Relaxed structures from a DFT study of H2S adsorbed on bare GaN(10-10)

They can include metastable forms and reference structures, such as a clean host or a free molecule. Learned potentials proposed many of the starting structures, and made any amorphous part.

A slab (Ga48H2N48S), relaxed in r2SCAN+rVV10 with the first 48 atoms held:
99
Lattice="10.8451 0 0 -4.9375 9.0948 0 0 0 26" pbc="T T F"
N 8.517 0.959 5
N 0.464 2.475 5
N 3.256 3.991 5
N 6.048 5.507 5
N -2.005 7.022 5
N 0.787 8.538 5
Ga 1.319 0.9 5.248
Ga 4.111 2.416 5.248
Ga 6.903 3.932 5.249
Ga -1.15 5.448 5.248
Ga 1.642 6.963 5.248
Ga 4.434 8.479 5.248
Ga 6.825 0.746 5.797
Ga -1.228 2.262 5.797
Ga 1.564 3.777 5.797
Ga 4.356 5.293 5.797
Ga -3.697 6.809 5.797
Ga -0.904 8.325 5.797
N 3.105 0.939 5.881
N 5.897 2.455 5.882
N -2.155 3.97 5.882
N 0.637 5.486 5.881
N 3.429 7.002 5.881
N -4.624 8.518 5.881
N 7.118 0.207 7.729
N -0.935 1.723 7.729
N 1.857 3.238 7.729
N 4.649 4.754 7.729
N -3.404 6.27 7.729
N -0.612 7.786 7.729
Ga -0.011 0.02 7.779
Ga 2.781 1.536 7.779
Ga 5.574 3.052 7.779
Ga -2.48 4.567 7.779
Ga 0.313 6.083 7.779
Ga 3.105 7.599 7.779
N 1.699 0.199 8.649
Ga 8.215 1.515 8.622
N 4.491 1.715 8.649
Ga 0.163 3.03 8.622
N 7.283 3.232 8.65
Ga 2.955 4.546 8.622
N -0.769 4.747 8.649
Ga 5.747 6.062 8.622
N 2.023 6.262 8.649
Ga -2.306 7.577 8.622
N 4.815 7.778 8.649
Ga 0.486 9.093 8.622
Ga 1.4 0.751 10.506
N 8.51 0.953 10.48
Ga 4.195 2.27 10.508
N 0.464 2.472 10.48
Ga 6.977 3.796 10.507
N 3.265 3.992 10.479
Ga -1.08 5.318 10.495
N 6.061 5.514 10.485
Ga 1.716 6.827 10.506
N -2.004 7.022 10.472
Ga 4.51 8.33 10.508
N 0.777 8.532 10.48
Ga 9.596 2.285 11.332
Ga 1.557 3.805 11.331
Ga 4.351 5.331 11.35
Ga 6.796 0.769 11.353
N 3.093 0.969 11.386
N 5.891 2.483 11.402
N -2.154 4 11.411
N 0.613 5.498 11.409
Ga -3.693 6.857 11.388
N 3.408 7.024 11.404
Ga -0.942 8.35 11.381
N 6.202 8.544 11.386
N 9.91 1.683 13.23
N 1.888 3.216 13.229
N 4.672 4.73 13.247
N -0.623 7.764 13.23
N 7.123 0.175 13.252
Ga 2.803 1.466 13.319
Ga 5.585 3.014 13.339
Ga 8.311 4.555 13.281
Ga 0.356 6.119 13.276
N -3.37 6.279 13.252
Ga 3.127 7.569 13.342
Ga -4.904 9.058 13.316
Ga 0.144 3.064 13.848
Ga 5.326 0.119 13.897
Ga 8.124 1.65 13.87
Ga 2.891 4.694 13.87
Ga 5.695 6.208 13.882
N 1.683 0.222 14.118
N 4.491 1.712 14.121
N 7.291 3.235 14.135
N -0.747 4.704 14.112
N 2.016 6.256 14.135
N 4.818 7.775 14.124
Ga -2.345 7.692 14.236
H -0.91 4.951 15.091
S -1.696 6.999 16.291
H -2.707 7.617 16.923

A slab (Ga48H2N48S), relaxed in r2SCAN+rVV10 with the first 48 atoms held:
99
Lattice="10.8451 0 0 -4.9375 9.0948 0 0 0 26" pbc="T T F"
N 8.517 0.959 5
N 0.464 2.475 5
N 3.256 3.991 5
N 6.048 5.507 5
N -2.005 7.022 5
N 0.787 8.538 5
Ga 1.319 0.9 5.248
Ga 4.111 2.416 5.248
Ga 6.903 3.932 5.249
Ga -1.15 5.448 5.248
Ga 1.642 6.963 5.248
Ga 4.434 8.479 5.248
Ga 6.825 0.746 5.797
Ga -1.228 2.262 5.797
Ga 1.564 3.777 5.797
Ga 4.356 5.293 5.797
Ga -3.697 6.809 5.797
Ga -0.904 8.325 5.797
N 3.105 0.939 5.881
N 5.897 2.455 5.882
N -2.155 3.97 5.882
N 0.637 5.486 5.881
N 3.429 7.002 5.881
N -4.624 8.518 5.881
N 7.118 0.207 7.729
N -0.935 1.723 7.729
N 1.857 3.238 7.729
N 4.649 4.754 7.729
N -3.404 6.27 7.729
N -0.612 7.786 7.729
Ga -0.011 0.02 7.779
Ga 2.781 1.536 7.779
Ga 5.574 3.052 7.779
Ga -2.48 4.567 7.779
Ga 0.313 6.083 7.779
Ga 3.105 7.599 7.779
N 1.699 0.199 8.649
Ga 8.215 1.515 8.622
N 4.491 1.715 8.649
Ga 0.163 3.03 8.622
N 7.283 3.232 8.65
Ga 2.955 4.546 8.622
N -0.769 4.747 8.649
Ga 5.747 6.062 8.622
N 2.023 6.262 8.649
Ga -2.306 7.577 8.622
N 4.815 7.778 8.649
Ga 0.486 9.093 8.622
Ga 1.4 0.751 10.506
N 8.51 0.953 10.48
Ga 4.195 2.27 10.508
N 0.464 2.473 10.48
Ga 6.977 3.796 10.507
N 3.265 3.992 10.479
Ga -1.08 5.318 10.495
N 6.061 5.514 10.485
Ga 1.716 6.827 10.506
N -2.005 7.022 10.472
Ga 4.51 8.33 10.508
N 0.777 8.532 10.48
Ga 9.596 2.285 11.332
Ga 1.557 3.806 11.331
Ga 4.351 5.331 11.35
Ga 6.796 0.769 11.353
N 3.093 0.969 11.386
N 5.891 2.483 11.402
N -2.155 4 11.41
N 0.612 5.499 11.409
Ga -3.693 6.857 11.387
N 3.408 7.024 11.404
Ga -0.942 8.35 11.38
N 6.202 8.544 11.386
N 9.91 1.683 13.23
N 1.888 3.216 13.229
N 4.672 4.731 13.247
N -0.624 7.764 13.23
N 7.123 0.175 13.252
Ga 2.803 1.467 13.319
Ga 5.585 3.014 13.339
Ga 8.311 4.555 13.281
Ga 0.356 6.12 13.276
N -3.371 6.279 13.251
Ga 3.127 7.57 13.342
Ga -4.904 9.058 13.316
Ga 0.143 3.064 13.848
Ga 5.326 0.119 13.897
Ga 8.124 1.65 13.87
Ga 2.891 4.694 13.869
Ga 5.695 6.208 13.883
N 1.683 0.222 14.118
N 4.491 1.712 14.121
N 7.291 3.235 14.135
N -0.747 4.705 14.112
N 2.016 6.256 14.136
N 4.818 7.776 14.124
Ga -2.346 7.692 14.236
H -0.91 4.951 15.091
S -1.706 6.993 16.291
H -2.7 7.637 16.923

A slab (Ga48H2N48S), relaxed in r2SCAN+rVV10 with the first 48 atoms held:
99
Lattice="10.8451 0 0 -4.9375 9.0948 0 0 0 26" pbc="T T F"
N 8.517 0.959 5
N 0.464 2.475 5
N 3.256 3.991 5
N 6.048 5.507 5
N -2.005 7.022 5
N 0.787 8.538 5
Ga 1.319 0.9 5.248
Ga 4.111 2.416 5.248
Ga 6.903 3.932 5.249
Ga -1.15 5.448 5.248
Ga 1.642 6.963 5.248
Ga 4.434 8.479 5.248
Ga 6.825 0.746 5.797
Ga -1.228 2.262 5.797
Ga 1.564 3.777 5.797
Ga 4.356 5.293 5.797
Ga -3.697 6.809 5.797
Ga -0.904 8.325 5.797
N 3.105 0.939 5.881
N 5.897 2.455 5.882
N -2.155 3.97 5.882
N 0.637 5.486 5.881
N 3.429 7.002 5.881
N -4.624 8.518 5.881
N 7.118 0.207 7.729
N -0.935 1.723 7.729
N 1.857 3.238 7.729
N 4.649 4.754 7.729
N -3.404 6.27 7.729
N -0.612 7.786 7.729
Ga -0.011 0.02 7.779
Ga 2.781 1.536 7.779
Ga 5.574 3.052 7.779
Ga -2.48 4.567 7.779
Ga 0.313 6.083 7.779
Ga 3.105 7.599 7.779
N 1.699 0.199 8.649
Ga 8.215 1.515 8.622
N 4.491 1.715 8.649
Ga 0.163 3.03 8.622
N 7.283 3.232 8.65
Ga 2.955 4.546 8.622
N -0.769 4.747 8.649
Ga 5.747 6.062 8.622
N 2.023 6.262 8.649
Ga -2.306 7.577 8.622
N 4.815 7.778 8.649
Ga 0.486 9.093 8.622
Ga 1.393 0.763 10.493
N 8.517 0.953 10.483
Ga 4.191 2.27 10.505
N 0.464 2.476 10.481
Ga 6.974 3.793 10.509
N 3.261 3.987 10.483
Ga -1.074 5.307 10.507
N 6.052 5.513 10.482
Ga 1.72 6.828 10.509
N -2.003 7.019 10.469
Ga 4.513 8.332 10.505
N 0.78 8.538 10.481
Ga 9.591 2.301 11.341
Ga 1.546 3.821 11.341
Ga 6.801 0.773 11.353
N 3.082 0.954 11.396
N 5.879 2.478 11.404
N 8.671 3.998 11.396
Ga 4.346 5.328 11.353
N 0.624 5.517 11.396
Ga -3.688 6.836 11.376
N 3.419 7.03 11.404
Ga -0.931 8.333 11.376
N -4.624 8.546 11.397
N -0.915 1.69 13.243
N 1.873 3.204 13.243
N -3.383 6.276 13.232
N -0.628 7.771 13.232
N 7.128 0.179 13.253
Ga 2.837 1.518 13.264
Ga 5.587 3.017 13.342
Ga 8.362 4.556 13.328
N 4.666 4.73 13.253
Ga 0.324 6.08 13.328
Ga 3.125 7.569 13.342
Ga 5.881 9.059 13.264
Ga 0.074 3.194 13.842
Ga 5.335 0.118 13.889
Ga 8.135 1.659 13.873
Ga 2.877 4.693 13.873
Ga 5.694 6.201 13.889
N 1.709 0.182 14.103
N 4.484 1.706 14.136
N 7.284 3.232 14.122
N -0.775 4.757 14.098
N 2.021 6.263 14.122
N 4.826 7.78 14.136
Ga -2.294 7.555 14.227
H 1.554 0.468 15.069
S -1.978 6.975 16.359
H -2.576 8.075 16.851

A slab (Ga48H2N48S), relaxed in r2SCAN+rVV10 with the first 48 atoms held:
99
Lattice="10.8451 0 0 -4.9375 9.0948 0 0 0 26" pbc="T T F"
N 8.517 0.959 5
N 0.464 2.475 5
N 3.256 3.991 5
N 6.048 5.507 5
N -2.005 7.022 5
N 0.787 8.538 5
Ga 1.319 0.9 5.248
Ga 4.111 2.416 5.248
Ga 6.903 3.932 5.249
Ga -1.15 5.448 5.248
Ga 1.642 6.963 5.248
Ga 4.434 8.479 5.248
Ga 6.825 0.746 5.797
Ga -1.228 2.262 5.797
Ga 1.564 3.777 5.797
Ga 4.356 5.293 5.797
Ga -3.697 6.809 5.797
Ga -0.904 8.325 5.797
N 3.105 0.939 5.881
N 5.897 2.455 5.882
N -2.155 3.97 5.882
N 0.637 5.486 5.881
N 3.429 7.002 5.881
N -4.624 8.518 5.881
N 7.118 0.207 7.729
N -0.935 1.723 7.729
N 1.857 3.238 7.729
N 4.649 4.754 7.729
N -3.404 6.27 7.729
N -0.612 7.786 7.729
Ga -0.011 0.02 7.779
Ga 2.781 1.536 7.779
Ga 5.574 3.052 7.779
Ga -2.48 4.567 7.779
Ga 0.313 6.083 7.779
Ga 3.105 7.599 7.779
N 1.699 0.199 8.649
Ga 8.215 1.515 8.622
N 4.491 1.715 8.649
Ga 0.163 3.03 8.622
N 7.283 3.232 8.65
Ga 2.955 4.546 8.622
N -0.769 4.747 8.649
Ga 5.747 6.062 8.622
N 2.023 6.262 8.649
Ga -2.306 7.577 8.622
N 4.815 7.778 8.649
Ga 0.486 9.093 8.622
Ga 1.389 0.771 10.495
N 8.528 0.965 10.48
Ga 4.185 2.279 10.506
N 0.464 2.474 10.472
Ga 6.98 3.782 10.509
N 3.243 3.984 10.485
Ga -1.069 5.299 10.506
N 6.042 5.5 10.48
Ga 1.727 6.818 10.508
N -2.003 7.021 10.48
Ga 4.509 8.343 10.506
N 0.797 8.54 10.48
Ga 4.328 5.318 11.35
Ga 7.129 6.831 11.331
Ga -0.912 8.356 11.332
Ga 6.822 0.783 11.353
N 3.08 0.954 11.41
Ga -1.229 2.307 11.381
N 5.877 2.476 11.402
Ga 1.523 3.801 11.387
N 8.671 3.998 11.386
N 0.625 5.517 11.386
N 3.422 7.032 11.404
N -4.621 8.545 11.409
N -0.91 1.721 13.23
N 4.656 4.722 13.247
N 7.443 6.232 13.229
N -0.579 7.764 13.23
Ga 10.781 0.004 13.276
N 7.142 0.185 13.252
Ga 2.821 1.575 13.281
Ga 5.598 3.021 13.339
N 1.832 3.216 13.251
Ga -2.433 4.512 13.319
Ga 0.336 6.015 13.315
Ga 3.117 7.565 13.342
Ga -2.324 7.612 13.848
Ga 5.36 0.15 13.87
Ga 8.167 1.662 13.897
Ga 2.86 4.669 13.882
Ga 5.657 6.196 13.869
N 1.723 0.158 14.111
N 4.484 1.712 14.135
N 7.287 3.23 14.121
N -0.78 4.774 14.118
N 2.024 6.258 14.124
N 4.824 7.781 14.136
Ga 0.089 3.126 14.236
H 1.606 0.428 15.091
S 0.327 2.214 16.293
H 0.346 3.401 16.919

A slab (Ga48H2N48S), relaxed in r2SCAN+rVV10 with the first 48 atoms held:
99
Lattice="10.8451 0 0 -4.9375 9.0948 0 0 0 26" pbc="T T F"
N 8.517 0.959 5
N 0.464 2.475 5
N 3.256 3.991 5
N 6.048 5.507 5
N -2.005 7.022 5
N 0.787 8.538 5
Ga 1.319 0.9 5.248
Ga 4.111 2.416 5.248
Ga 6.903 3.932 5.249
Ga -1.15 5.448 5.248
Ga 1.642 6.963 5.248
Ga 4.434 8.479 5.248
Ga 6.825 0.746 5.797
Ga -1.228 2.262 5.797
Ga 1.564 3.777 5.797
Ga 4.356 5.293 5.797
Ga -3.697 6.809 5.797
Ga -0.904 8.325 5.797
N 3.105 0.939 5.881
N 5.897 2.455 5.882
N -2.155 3.97 5.882
N 0.637 5.486 5.881
N 3.429 7.002 5.881
N -4.624 8.518 5.881
N 7.118 0.207 7.729
N -0.935 1.723 7.729
N 1.857 3.238 7.729
N 4.649 4.754 7.729
N -3.404 6.27 7.729
N -0.612 7.786 7.729
Ga -0.011 0.02 7.779
Ga 2.781 1.536 7.779
Ga 5.574 3.052 7.779
Ga -2.48 4.567 7.779
Ga 0.313 6.083 7.779
Ga 3.105 7.599 7.779
N 1.699 0.199 8.649
Ga 8.215 1.515 8.622
N 4.491 1.715 8.649
Ga 0.163 3.03 8.622
N 7.283 3.232 8.65
Ga 2.955 4.546 8.622
N -0.769 4.747 8.649
Ga 5.747 6.062 8.622
N 2.023 6.262 8.649
Ga -2.306 7.577 8.622
N 4.815 7.778 8.649
Ga 0.486 9.093 8.622
Ga 1.403 0.754 10.508
N 8.517 0.957 10.479
Ga 4.185 2.28 10.506
N 0.473 2.476 10.479
Ga 6.973 3.803 10.496
N 3.269 3.998 10.485
Ga -1.076 5.311 10.506
N 6.048 5.506 10.472
Ga 1.718 6.814 10.508
N -2.015 7.016 10.48
Ga 4.515 8.33 10.506
N 0.781 8.531 10.48
Ga 6.803 0.769 11.332
Ga -1.235 2.29 11.331
Ga 1.559 3.815 11.35
N 3.099 0.967 11.402
N 5.898 2.484 11.41
N 8.665 3.983 11.409
Ga 4.36 5.341 11.388
N 0.616 5.508 11.404
Ga 7.111 6.835 11.38
N 3.41 7.028 11.386
Ga -0.934 8.348 11.353
N -4.637 8.548 11.386
N 7.118 0.168 13.23
N -0.904 1.7 13.229
N 1.88 3.215 13.247
N 7.429 6.249 13.229
Ga 2.793 1.498 13.339
Ga 5.519 3.039 13.281
Ga -2.437 4.604 13.276
N 4.682 4.763 13.252
Ga 0.334 6.054 13.342
Ga 3.149 7.542 13.316
N -0.607 7.754 13.253
Ga 5.918 9.046 13.319
Ga 8.196 1.548 13.848
Ga 5.331 0.134 13.871
Ga 0.099 3.179 13.869
Ga 2.903 4.692 13.883
Ga -2.404 7.698 13.898
N 1.698 0.196 14.121
N 4.498 1.719 14.135
N 7.306 3.189 14.111
N -0.777 4.741 14.136
N 2.026 6.26 14.124
N 4.798 7.801 14.118
Ga 5.707 6.176 14.235
H 7.142 3.435 15.091
S 6.361 5.486 16.29
H 5.354 6.106 16.924

A slab (Ga48H2N48S), relaxed in r2SCAN+rVV10 with the first 48 atoms held:
99
Lattice="10.8451 0 0 -4.9375 9.0948 0 0 0 26" pbc="T T F"
N 8.517 0.959 5
N 0.464 2.475 5
N 3.256 3.991 5
N 6.048 5.507 5
N -2.005 7.022 5
N 0.787 8.538 5
Ga 1.319 0.9 5.248
Ga 4.111 2.416 5.248
Ga 6.903 3.932 5.249
Ga -1.15 5.448 5.248
Ga 1.642 6.963 5.248
Ga 4.434 8.479 5.248
Ga 6.825 0.746 5.797
Ga -1.228 2.262 5.797
Ga 1.564 3.777 5.797
Ga 4.356 5.293 5.797
Ga -3.697 6.809 5.797
Ga -0.904 8.325 5.797
N 3.105 0.939 5.881
N 5.897 2.455 5.882
N -2.155 3.97 5.882
N 0.637 5.486 5.881
N 3.429 7.002 5.881
N -4.624 8.518 5.881
N 7.118 0.207 7.729
N -0.935 1.723 7.729
N 1.857 3.238 7.729
N 4.649 4.754 7.729
N -3.404 6.27 7.729
N -0.612 7.786 7.729
Ga -0.011 0.02 7.779
Ga 2.781 1.536 7.779
Ga 5.574 3.052 7.779
Ga -2.48 4.567 7.779
Ga 0.313 6.083 7.779
Ga 3.105 7.599 7.779
N 1.699 0.199 8.649
Ga 8.215 1.515 8.622
N 4.491 1.715 8.649
Ga 0.163 3.03 8.622
N 7.283 3.232 8.65
Ga 2.955 4.546 8.622
N -0.769 4.747 8.649
Ga 5.747 6.062 8.622
N 2.023 6.262 8.649
Ga -2.306 7.577 8.622
N 4.815 7.778 8.649
Ga 0.486 9.093 8.622
Ga 1.395 0.75 10.508
N 8.507 0.953 10.48
Ga 4.191 2.267 10.506
N 0.457 2.468 10.481
Ga 6.987 3.786 10.509
N 3.256 3.988 10.48
Ga -1.075 5.311 10.506
N 6.057 5.508 10.479
Ga 1.712 6.834 10.495
N -1.992 7.03 10.485
Ga 4.508 8.343 10.506
N 0.788 8.538 10.472
Ga 1.543 3.8 11.332
Ga 4.349 5.322 11.331
Ga -3.702 6.847 11.35
Ga 6.788 0.771 11.38
N 3.086 0.965 11.386
Ga 9.588 2.285 11.353
N 5.885 2.485 11.386
N -2.162 3.999 11.402
N 0.638 5.516 11.41
N 3.404 7.014 11.408
Ga -0.901 8.372 11.387
N 6.2 8.54 11.404
N 7.106 0.185 13.23
N 1.857 3.199 13.23
N 4.68 4.732 13.229
N -3.381 6.247 13.247
Ga 2.826 1.479 13.315
N 9.915 1.691 13.252
Ga 5.595 2.982 13.319
Ga 8.377 4.53 13.339
Ga 0.258 6.071 13.281
Ga 3.148 7.635 13.276
N -0.579 7.795 13.251
Ga -4.926 9.085 13.342
Ga 2.936 4.58 13.848
Ga 8.118 1.635 13.897
Ga 0.071 3.166 13.87
Ga 5.683 6.21 13.869
Ga -2.358 7.724 13.882
N 1.702 0.196 14.124
N 4.475 1.738 14.118
N 7.283 3.228 14.121
N -0.762 4.751 14.135
N 2.045 6.22 14.111
N 4.807 7.772 14.136
Ga 5.384 0.113 14.236
H 1.881 6.467 15.09
S 1.094 8.515 16.291
H 5.021 0.039 16.923

A slab (Ga48H2N48S), relaxed in r2SCAN+rVV10 with the first 48 atoms held:
99
Lattice="10.8451 0 0 -4.9375 9.0948 0 0 0 26" pbc="T T F"
N 8.517 0.959 5
N 0.464 2.475 5
N 3.256 3.991 5
N 6.048 5.507 5
N -2.005 7.022 5
N 0.787 8.538 5
Ga 1.319 0.9 5.248
Ga 4.111 2.416 5.248
Ga 6.903 3.932 5.249
Ga -1.15 5.448 5.248
Ga 1.642 6.963 5.248
Ga 4.434 8.479 5.248
Ga 6.825 0.746 5.797
Ga -1.228 2.262 5.797
Ga 1.564 3.777 5.797
Ga 4.356 5.293 5.797
Ga -3.697 6.809 5.797
Ga -0.904 8.325 5.797
N 3.105 0.939 5.881
N 5.897 2.455 5.882
N -2.155 3.97 5.882
N 0.637 5.486 5.881
N 3.429 7.002 5.881
N -4.624 8.518 5.881
N 7.118 0.207 7.729
N -0.935 1.723 7.729
N 1.857 3.238 7.729
N 4.649 4.754 7.729
N -3.404 6.27 7.729
N -0.612 7.786 7.729
Ga -0.011 0.02 7.779
Ga 2.781 1.536 7.779
Ga 5.574 3.052 7.779
Ga -2.48 4.567 7.779
Ga 0.313 6.083 7.779
Ga 3.105 7.599 7.779
N 1.699 0.199 8.649
Ga 8.215 1.515 8.622
N 4.491 1.715 8.649
Ga 0.163 3.03 8.622
N 7.283 3.232 8.65
Ga 2.955 4.546 8.622
N -0.769 4.747 8.649
Ga 5.747 6.062 8.622
N 2.023 6.262 8.649
Ga -2.306 7.577 8.622
N 4.815 7.778 8.649
Ga 0.486 9.093 8.622
Ga 1.4 0.751 10.506
N 8.511 0.952 10.479
Ga 4.195 2.271 10.508
N 0.466 2.474 10.48
Ga 6.977 3.796 10.507
N 3.265 3.993 10.481
Ga -1.079 5.318 10.495
N 6.059 5.512 10.481
Ga 1.716 6.827 10.507
N -2.005 7.022 10.472
Ga 4.511 8.33 10.508
N 0.774 8.531 10.485
Ga 6.796 0.771 11.35
Ga 9.597 2.283 11.331
Ga 1.557 3.808 11.332
N 3.094 0.969 11.386
N 5.891 2.484 11.404
N -2.152 3.998 11.409
Ga 4.353 5.331 11.353
N 0.611 5.502 11.411
Ga -3.698 6.854 11.381
N 3.408 7.023 11.402
Ga -0.946 8.348 11.387
N 6.202 8.545 11.386
N 7.125 0.175 13.247
N 9.912 1.685 13.229
N 1.89 3.217 13.23
N -3.379 6.269 13.229
Ga 2.804 1.468 13.315
Ga 5.586 3.017 13.342
Ga 8.312 4.551 13.277
N 4.673 4.733 13.253
Ga 0.353 6.122 13.281
Ga 3.129 7.569 13.339
N -0.637 7.763 13.251
Ga -4.902 9.059 13.319
Ga 0.145 3.065 13.848
Ga 5.328 0.122 13.883
Ga 8.126 1.648 13.869
Ga 2.891 4.697 13.87
Ga 5.699 6.209 13.897
N 1.689 0.226 14.118
N 4.492 1.711 14.124
N 7.293 3.234 14.136
N -0.746 4.705 14.112
N 2.015 6.259 14.135
N 4.818 7.777 14.121
Ga -2.38 7.673 14.236
H -0.862 4.975 15.092
S -2.148 6.757 16.292
H -2.146 7.942 16.923

A slab (Ga48H2N48S), relaxed in r2SCAN+rVV10 with the first 48 atoms held:
99
Lattice="10.8451 0 0 -4.9375 9.0948 0 0 0 26" pbc="T T F"
N 8.52 0.96 5
N 0.46 2.48 5
N 3.26 3.99 5
N 6.05 5.51 5
N -2 7.02 5
N 0.79 8.54 5
Ga 1.32 0.9 5.25
Ga 4.11 2.42 5.25
Ga 6.9 3.93 5.25
Ga -1.15 5.45 5.25
Ga 1.64 6.96 5.25
Ga 4.43 8.48 5.25
Ga 6.82 0.75 5.8
Ga 9.615 2.26 5.8
Ga 1.56 3.78 5.8
Ga 4.36 5.29 5.8
Ga 7.145 6.81 5.8
Ga -0.9 8.32 5.8
N 3.1 0.94 5.88
N 5.9 2.46 5.88
N -2.15 3.97 5.88
N 0.64 5.49 5.88
N 3.43 7 5.88
N -4.62 8.52 5.88
N 7.12 0.21 7.73
N 9.905 1.72 7.73
N 1.86 3.24 7.73
N 4.65 4.75 7.73
N -3.4 6.27 7.73
N -0.61 7.79 7.73
Ga -0.01 0.02 7.78
Ga 2.78 1.54 7.78
Ga 5.57 3.05 7.78
Ga -2.48 4.57 7.78
Ga 0.31 6.08 7.78
Ga 3.1 7.6 7.78
N 1.7 0.2 8.65
Ga 8.22 1.52 8.62
N 4.49 1.72 8.65
Ga 0.16 3.03 8.62
N 7.28 3.23 8.65
Ga 2.96 4.55 8.62
N -0.77 4.75 8.65
Ga 5.75 6.06 8.62
N 2.02 6.26 8.65
Ga -2.31 7.58 8.62
N 4.82 7.78 8.65
Ga 0.49 9.09 8.62
Ga 1.4 0.753 10.507
N 8.512 0.954 10.478
Ga 4.195 2.273 10.508
N 0.466 2.475 10.478
Ga 6.977 3.796 10.507
N 3.266 3.995 10.48
Ga -1.08 5.321 10.496
N 6.06 5.513 10.48
Ga 1.716 6.827 10.508
N -2.005 7.024 10.471
Ga 4.512 8.331 10.508
N 0.775 8.532 10.484
Ga 6.797 0.772 11.348
Ga 9.598 2.284 11.331
Ga 1.557 3.81 11.33
N 3.094 0.971 11.386
N 5.891 2.485 11.405
N -2.152 3.999 11.408
Ga 4.354 5.332 11.353
N 0.611 5.503 11.411
Ga -3.697 6.856 11.38
N 3.409 7.025 11.402
Ga -0.946 8.35 11.386
N 6.203 8.547 11.387
N 7.126 0.176 13.246
N 9.912 1.686 13.229
N 1.89 3.218 13.229
N -3.379 6.27 13.23
Ga 2.805 1.469 13.315
Ga 5.586 3.019 13.343
Ga 8.312 4.552 13.276
N 4.673 4.734 13.252
Ga 0.353 6.123 13.281
Ga 3.13 7.57 13.339
N -0.637 7.764 13.251
Ga -4.901 9.061 13.319
Ga 0.145 3.066 13.848
Ga 5.329 0.123 13.881
Ga 8.126 1.65 13.869
Ga 2.891 4.699 13.869
Ga 5.699 6.211 13.897
N 1.69 0.227 14.118
N 4.493 1.712 14.124
N 7.293 3.235 14.136
N -0.746 4.706 14.111
N 2.016 6.261 14.134
N 4.818 7.779 14.121
Ga -2.38 7.674 14.236
H -0.864 4.978 15.09
S -2.153 6.755 16.292
H -2.106 7.94 16.921
